Relaxed structures from a DFT study of In on Zn's site next to a vacancy of O in ZnO (P63mc)

They can include metastable forms, forms that only their symmetry keeps from distorting, and reference structures, such as a clean host or a free molecule. Many lattices were held, and may come from another functional. Learned potentials proposed many of the starting structures, and made any amorphous part.

A supercell with the defect (1 In, 69 O and 69 Zn atoms, charge +1), relaxed in r2SCAN:
139
Lattice="0 11.2078 -5.2115 8.0885 -8.4059 -5.2115 -8.0885 -8.4059 -5.2115" pbc="T T T"
O 0.001 -3.739 -13.663
Zn 0.002 -7.467 -13.022
Zn -1.608 -4.678 -13.033
Zn 1.614 -4.668 -13.033
Zn -3.224 -1.88 -13.036
Zn 0.002 -1.87 -13.022
Zn 3.228 -1.874 -13.029
O 0 -13.071 -11.059
O -1.603 -10.265 -11.063
O 1.59 -10.259 -11.07
O 0 -7.487 -11.062
O 3.227 -7.473 -11.055
O -1.609 -4.679 -11.06
O 1.614 -4.676 -11.058
O -3.222 -1.877 -11.056
O -4.848 0.942 -11.054
O 4.853 0.932 -11.052
O -3.227 -7.473 -11.049
O 0.004 -1.873 -11.049
O 3.236 -1.871 -11.05
O -1.618 0.928 -11.04
O 1.62 0.928 -11.043
Zn -4.812 -0.921 -10.456
Zn 0 -14.942 -10.427
Zn -1.616 -12.144 -10.418
Zn 1.616 -12.141 -10.424
Zn -0.016 -9.328 -10.352
Zn -1.617 -6.534 -10.413
Zn 1.618 -6.533 -10.414
Zn -3.222 -3.744 -10.426
Zn 0.002 -3.738 -10.418
Zn 3.228 -3.739 -10.424
Zn -1.608 -0.939 -10.414
Zn 1.617 -0.938 -10.414
Zn 4.84 -0.93 -10.429
Zn -6.459 1.879 -10.431
Zn -3.225 1.879 -10.427
Zn 0.002 1.866 -10.422
Zn 3.232 1.869 -10.426
Zn 6.461 1.874 -10.433
O 1.615 -12.139 -8.453
O 3.228 -9.338 -8.451
O -6.499 -3.705 -8.458
O -4.89 -0.928 -8.456
O -4.859 4.665 -8.45
O 4.866 4.658 -8.452
O -1.613 -12.139 -8.448
O -3.229 -9.33 -8.443
O -0.002 -9.333 -8.408
O -4.859 -6.517 -8.445
O -1.616 -6.53 -8.441
O 1.615 -6.532 -8.442
O 4.854 -6.536 -8.447
O -3.24 -3.732 -8.45
O -0.001 -3.732 -8.442
O 3.238 -3.733 -8.445
O 6.482 -3.718 -8.448
O -1.633 -0.94 -8.438
O 1.623 -0.939 -8.437
O 4.891 -0.937 -8.444
O -6.482 1.848 -8.448
O 6.496 1.832 -8.448
O -3.23 1.872 -8.449
O 0.004 1.864 -8.443
O 3.245 1.86 -8.446
O -1.617 4.671 -8.44
O 1.623 4.667 -8.435
In -6.834 -1.659 -7.97
Zn -4.845 -10.269 -7.822
Zn -1.626 -10.279 -7.802
Zn 1.623 -10.279 -7.804
Zn 4.844 -10.273 -7.82
Zn -3.24 -7.456 -7.815
Zn -0.002 -7.454 -7.798
Zn 3.233 -7.469 -7.818
Zn -1.617 -4.659 -7.809
Zn 1.614 -4.662 -7.807
Zn 4.849 -4.672 -7.823
Zn -4.862 -4.646 -7.822
Zn -3.253 -1.871 -7.814
Zn -0.004 -1.865 -7.807
Zn 3.24 -1.869 -7.815
Zn 6.46 -1.874 -7.81
Zn -1.613 0.932 -7.821
Zn 1.621 0.933 -7.818
Zn 4.85 0.937 -7.808
Zn -4.833 0.959 -7.813
Zn -3.237 3.741 -7.823
Zn -0.001 3.731 -7.826
Zn 3.245 3.731 -7.83
Zn -1.633 6.535 -7.83
Zn 1.635 6.533 -7.83
O -6.472 -7.47 -5.844
O -3.236 -7.464 -5.839
O 0.001 -7.47 -5.824
O 3.236 -7.472 -5.839
O 6.475 -7.474 -5.844
O -4.86 -4.661 -5.846
O -1.618 -4.664 -5.83
O 1.619 -4.667 -5.828
O 4.86 -4.666 -5.844
O -3.247 -1.868 -5.841
O -0.001 -1.871 -5.829
O 3.246 -1.867 -5.839
O -1.624 0.931 -5.842
O 1.624 0.932 -5.84
O -3.24 3.735 -5.842
O -0.004 3.729 -5.843
O 3.248 3.73 -5.846
O -1.613 6.539 -5.824
O 1.627 6.537 -5.816
O 0.003 9.335 -5.828
Zn -0.005 7.476 -5.32
Zn -4.854 -6.53 -5.219
Zn -1.618 -6.533 -5.211
Zn 1.621 -6.537 -5.209
Zn 4.854 -6.537 -5.222
Zn -3.24 -3.737 -5.21
Zn 0.001 -3.738 -5.196
Zn 3.241 -3.737 -5.21
Zn -4.855 -0.934 -5.213
Zn -1.623 -0.937 -5.216
Zn 1.62 -0.937 -5.216
Zn 4.853 -0.93 -5.203
Zn -3.238 1.866 -5.214
Zn -0.001 1.854 -5.225
Zn 3.24 1.863 -5.212
Zn 1.625 4.634 -5.249
Zn -1.623 4.654 -5.223
O -3.243 -3.737 -3.23
O 0.004 -3.741 -3.206
O 3.247 -3.737 -3.227
O -1.622 -0.94 -3.234
O 1.622 -0.936 -3.233
O -0.001 1.858 -3.244
Zn 0.001 -1.861 -2.624
Zn -1.62 0.927 -2.614
Zn 1.622 0.933 -2.613
Zn -0.012 3.701 -2.603
